Relaxed surfaces of RhIn (Pm-3m)

Miller indices refer to the conventional cell with roughly a = 3.2 Å. A slab's termination, or an adsorbate's site, needn't be the most stable one. Unless it was free, the lattice is the bulk crystal's, which may come from another functional.

A (110) slab (7 In and 7 Rh atoms), relaxed in r2SCAN:
14
Lattice="3.2041 0 0 0 4.5313 0 0 0 27.934" pbc="T T F"
In 1.602 2.266 6.99
Rh 0 0 7.324
In 1.602 0 9.444
Rh 0 2.266 9.474
Rh 0 0 11.725
In 1.602 2.266 11.689
In 1.602 0 13.967
Rh 0 2.266 13.967
Rh 0 0 16.209
In 1.602 2.266 16.245
In 1.602 0 18.49
Rh 0 2.266 18.46
Rh 0 0 20.61
In 1.602 2.266 20.944

A (211) slab (24 In and 24 Rh atoms), relaxed in r2SCAN:
48
Lattice="5.5497 0 0 0 9.0626 0 0 0 30.037" pbc="T T F"
In 2.862 0 7.2
Rh 0.098 0 7.51
In 0.928 2.383 8.327
In 0.928 6.679 8.327
Rh 3.668 2.174 8.628
Rh 3.668 6.889 8.628
In 4.55 4.531 9.545
Rh 1.793 4.531 9.785
Rh 1.817 0 9.883
In 4.611 0 9.889
In 2.739 2.285 11.098
Rh 5.53 2.306 11.111
In 2.739 6.778 11.098
Rh 5.53 6.757 11.111
In 0.895 0 12.415
Rh 3.669 0 12.447
In 0.914 4.531 12.363
Rh 3.706 4.531 12.418
Rh 1.842 2.269 13.724
In 4.621 2.27 13.701
Rh 1.842 6.793 13.724
In 4.621 6.793 13.701
In 2.762 0 15.037
Rh 5.532 0 15.027
Rh 0.018 4.531 15.01
In 2.787 4.531 15
In 0.929 2.261 16.336
Rh 3.707 2.262 16.313
In 0.929 6.801 16.336
Rh 3.707 6.801 16.313
Rh 1.843 0 17.619
Rh 1.881 4.531 17.59
In 4.654 4.531 17.622
In 4.636 0 17.674
Rh 0.019 2.226 18.926
In 2.81 2.246 18.939
Rh 0.019 6.837 18.926
In 2.81 6.816 18.939
In 0.939 4.531 20.148
Rh 3.733 4.531 20.154
Rh 3.757 0 20.252
In 0.999 0 20.492
Rh 1.881 2.357 21.409
Rh 1.881 6.705 21.409
In 4.622 2.148 21.71
In 4.622 6.915 21.71
Rh 5.452 4.531 22.527
In 2.687 4.531 22.837

A (210) slab (22 In and 22 Rh atoms), relaxed in r2SCAN:
44
Lattice="6.4083 0 0 0 7.1646 0 0 0 30.1022" pbc="T T F"
In 1.602 6.706 7.28
Rh 3.214 1.502 8.138
Rh 6.399 1.502 8.138
In 1.602 3.588 8.412
In 4.806 3.667 8.417
Rh 0.035 5.646 9.32
Rh 3.169 5.646 9.32
In 4.806 0.596 10.002
In 1.602 0.701 10.107
Rh 3.22 2.853 10.784
Rh 6.392 2.853 10.784
In 1.602 4.979 11.431
In 4.806 4.988 11.435
Rh 3.21 7.139 12.221
Rh 6.403 7.139 12.221
In 1.602 2.145 12.892
In 4.806 2.134 12.883
Rh 0.001 4.296 13.617
Rh 3.203 4.296 13.617
In 1.602 6.441 14.342
In 4.806 6.441 14.344
Rh 0 1.433 15.051
Rh 3.204 1.433 15.051
In 1.602 3.59 15.758
In 4.806 3.59 15.76
Rh 3.205 5.735 16.485
Rh 6.407 5.735 16.485
In 1.602 0.732 17.22
In 4.806 0.721 17.21
Rh 0.005 2.891 17.881
Rh 3.199 2.891 17.881
In 1.602 5.042 18.667
In 4.806 5.052 18.672
Rh 0.016 0.013 19.318
Rh 3.188 0.013 19.318
In 4.806 2.165 19.996
In 1.602 2.27 20.1
Rh 3.239 4.385 20.782
Rh 6.373 4.385 20.782
In 1.602 6.364 21.685
In 4.806 6.443 21.69
Rh 0.01 1.364 21.964
Rh 3.195 1.364 21.964
In 4.806 3.325 22.822

A (221) slab (30 In and 30 Rh atoms), relaxed in r2SCAN:
60
Lattice="7.1646 0 0 -2.8659 8.5976 0 0 0 30.3606" pbc="T T F"
In 0.762 0.265 7.281
Rh 0.062 7.32 7.94
In 3.751 1.239 8.03
Rh 1.564 2.768 7.958
In 2.096 5.481 8.088
Rh 2.927 8.12 8.811
Rh 4.198 3.804 8.932
In 5.034 6.345 9.118
In 6.409 2.25 9.151
Rh 1.422 0.463 9.928
Rh 0 4.785 9.86
In 2.149 3.099 10.45
In 0.748 7.418 10.415
Rh 2.894 5.758 10.945
Rh 4.327 1.428 10.954
In 5.029 4.067 11.439
In 3.589 8.361 11.411
Rh -0.005 2.378 11.991
Rh -1.436 6.694 11.98
In 2.162 0.718 12.52
In 0.721 5.02 12.483
Rh 2.87 3.35 13.09
Rh 1.436 7.639 13.084
In 5.021 1.671 13.579
In 3.587 5.976 13.573
Rh 7.163 0 14.113
Rh -1.43 4.299 14.115
In 0.712 2.628 14.635
In -0.723 6.921 14.63
Rh 2.866 0.955 15.18
Rh 1.433 5.254 15.18
In 3.589 3.588 15.731
In 2.154 7.88 15.725
Rh 5.734 1.91 16.248
Rh 4.296 6.209 16.246
In 0.711 0.24 16.782
In -0.722 4.532 16.788
Rh 1.43 2.869 17.277
Rh -0.004 7.158 17.27
In 3.569 1.193 17.841
In 2.145 5.489 17.878
Rh 4.302 3.814 18.381
Rh 2.871 8.13 18.37
In 6.441 2.147 18.95
In 5.002 6.441 18.921
Rh 1.405 0.482 19.407
Rh -0.028 4.751 19.415
In 2.118 3.09 19.945
In 0.717 7.409 19.911
Rh 4.309 1.447 20.433
Rh 2.865 5.723 20.5
In 4.997 4.163 21.243
In 3.621 8.258 21.21
Rh -1.332 6.705 21.429
Rh -0.061 2.388 21.55
In 1.981 0.672 22.331
In 0.77 5.027 22.273
Rh 2.804 3.188 22.42
Rh 1.302 7.74 22.403
In 4.969 1.645 23.08
